Relaxed point defects in ZnK2S2 (Ibam)

Each is one defect in a periodic cell, named by the atoms that it adds and removes. Nearby atoms may have rearranged, and its site needn't be the most stable one. Unless it was free, the lattice is the bulk crystal's, which may come from another functional.

Zn in place of one K atom (K19S20Zn11, charge +1), relaxed in r2SCAN:
50
Lattice="3.3495 -6.3295 9.2576 3.3495 6.3295 9.2576 -10.0485 -6.3295 3.0859" pbc="T T T"
Zn -0.21 -0.233 1.745
K -2.438 -1.927 3.243
Zn 0.007 -0.035 4.678
K -7.899 -4.448 6.074
S -8.74 -7.591 6.189
S -4.614 -5.134 6.246
K -1.054 -4.461 6.176
K -4.56 -1.91 6.235
S -1.32 -1.279 6.173
S 1.218 1.319 6.171
K 2.269 -1.817 6.371
Zn -3.23 -6.279 7.702
Zn -0.045 0.038 7.728
K -5.659 -4.425 9.233
S 1.158 -1.29 9.245
S 2.282 5.158 9.161
S -2.067 -5.098 9.315
K 1.223 -4.412 9.262
K -2.182 -1.875 9.274
S -5.372 -1.203 9.28
S -1.22 1.348 9.309
K 2.263 1.769 9.276
S -4.662 -7.746 9.416
Zn -3.463 -6.214 10.806
Zn 0.004 -0.029 10.822
Zn -4.404 -8.89 11.417
S -5.285 -10.86 12.09
K 2.374 -1.864 12.097
S -2.45 -7.887 12.295
S 2.034 -5.096 12.343
S -4.599 -4.945 12.345
K -4.467 -1.755 12.332
K -1.183 -4.483 12.36
S -1.223 -1.35 12.387
S 1.27 1.25 12.402
K -2.113 1.648 12.436
K 4.466 1.882 12.353
Zn -3.566 -6.403 13.872
Zn 0.071 -0.11 13.929
S -2.09 -5.144 15.297
K 1.158 -4.466 15.349
K 4.506 -1.799 15.445
S 5.467 1.366 15.366
S -4.613 -7.643 15.519
K -2.224 -1.921 15.47
S 1.292 -1.337 15.521
Zn -3.344 -6.311 16.953
K -0.942 -4.591 18.163
K 2.326 -1.832 18.539
Zn -3.228 -6.093 19.977

One K vacancy (K47S48Zn24, charge -1), relaxed in r2SCAN:
119
Lattice="10.0485 -6.3295 -9.2576 -10.0485 -6.3295 -9.2576 6.699 12.659 -6.1717" pbc="T T T"
Zn 6.689 -0.045 -23.139
K 8.873 1.88 -21.681
K 4.469 -1.875 -21.581
S 5.441 1.27 -21.588
Zn 3.273 -6.435 -20.017
Zn 6.7 -0.016 -20.048
S 2.115 -5.025 -18.521
K 5.521 -4.516 -18.509
K 2.235 -1.861 -18.511
S 5.443 -1.303 -18.495
S 1.263 1.286 -18.514
S 7.962 1.279 -18.508
K 4.493 1.856 -18.525
K 11.156 1.861 -18.539
Zn 3.268 -6.437 -17.02
Zn 0.005 -0.016 -16.975
Zn 6.705 -0.012 -16.957
K -0.981 -8.154 -15.681
S -2.106 -5.056 -15.454
K 1.154 -4.511 -15.452
S 12.148 1.302 -15.458
S 2.133 -7.638 -15.359
S 4.591 -5.048 -15.445
K 7.798 -4.484 -15.404
K -2.228 -1.869 -15.442
K 4.467 -1.867 -15.427
S 1.254 -1.299 -15.42
S 7.958 -1.304 -15.405
S -1.259 1.281 -15.438
S 5.45 1.292 -15.425
K 2.235 1.835 -15.436
K 8.926 1.836 -15.412
K -1.117 4.469 -15.423
K 5.571 4.485 -15.449
K 12.281 4.485 -15.424
S 2.09 5.035 -15.444
S 8.787 5.035 -15.429
S 15.459 4.993 -15.418
Zn -3.346 -6.354 -13.908
Zn 3.367 -6.32 -13.877
Zn -0.009 -0.002 -13.884
Zn 6.703 -0.032 -13.865
Zn 3.339 6.344 -13.911
Zn 10.051 6.325 -13.885
K 1.118 -8.178 -12.363
S -2.091 -7.625 -12.36
S -4.607 -5.037 -12.351
K -1.125 -4.491 -12.373
S 5.363 -1.272 -12.363
S 12.188 -1.311 -12.423
K 4.448 1.858 -12.362
S 4.604 5.047 -12.363
S 2.078 7.622 -12.366
K 5.573 8.179 -12.358
K -5.592 -8.167 -12.347
S 4.632 -7.605 -12.316
S 8.785 -5.054 -12.328
S 2.092 -5.029 -12.327
K 5.586 -4.455 -12.332
K -4.492 -1.838 -12.342
K 2.201 -1.849 -12.34
S -1.262 -1.295 -12.342
S -5.456 1.275 -12.33
S 1.238 1.301 -12.341
S 7.943 1.273 -12.321
K -2.263 1.827 -12.332
K 11.203 1.821 -12.335
K 1.107 4.497 -12.349
K 7.823 4.464 -12.342
S -2.097 5.006 -12.321
S 11.309 5.031 -12.345
S 8.785 7.612 -12.339
K 12.294 8.194 -12.35
K 9.08 -1.828 -12.087
Zn -3.355 -6.323 -10.816
Zn 3.354 -6.324 -10.796
Zn -0.014 0.004 -10.792
Zn 6.615 0.003 -10.803
Zn 3.343 6.338 -10.819
Zn 10.057 6.318 -10.801
S -2.088 -5.034 -9.275
K 1.117 -4.491 -9.26
K -5.654 -4.444 -9.274
K -2.23 -1.851 -9.254
K 4.446 -1.859 -9.258
S -5.373 -1.289 -9.259
S 7.775 -1.315 -9.258
S 5.363 1.327 -9.264
K 8.969 1.724 -9.264
K 5.588 4.485 -9.274
S 2.086 5.047 -9.273
S 8.814 5.003 -9.262
S 4.613 7.625 -9.287
K 7.819 8.155 -9.257
S -8.815 -5.111 -9.247
S 4.611 -5.039 -9.242
K 7.894 -4.463 -9.247
S 1.236 -1.298 -9.248
S -1.269 1.29 -9.248
K 2.199 1.854 -9.247
K -1.126 4.47 -9.241
Zn -0.013 0.004 -7.699
Zn 6.612 0.011 -7.719
Zn 3.355 6.336 -7.734
K 2.203 -1.85 -6.167
K -4.495 -1.833 -6.178
S -1.269 -1.297 -6.166
S 5.37 -1.274 -6.156
S 1.24 1.294 -6.154
K 1.106 4.495 -6.156
S 4.637 5.054 -6.212
K 5.581 8.166 -6.17
K 4.433 1.869 -6.136
Zn -0.01 -0.005 -4.614
Zn 3.372 6.334 -4.649
K -2.24 -1.852 -3.084
S 1.246 -1.319 -3.089
K 2.174 1.883 -2.988
Zn -0.012 -0.041 -1.526
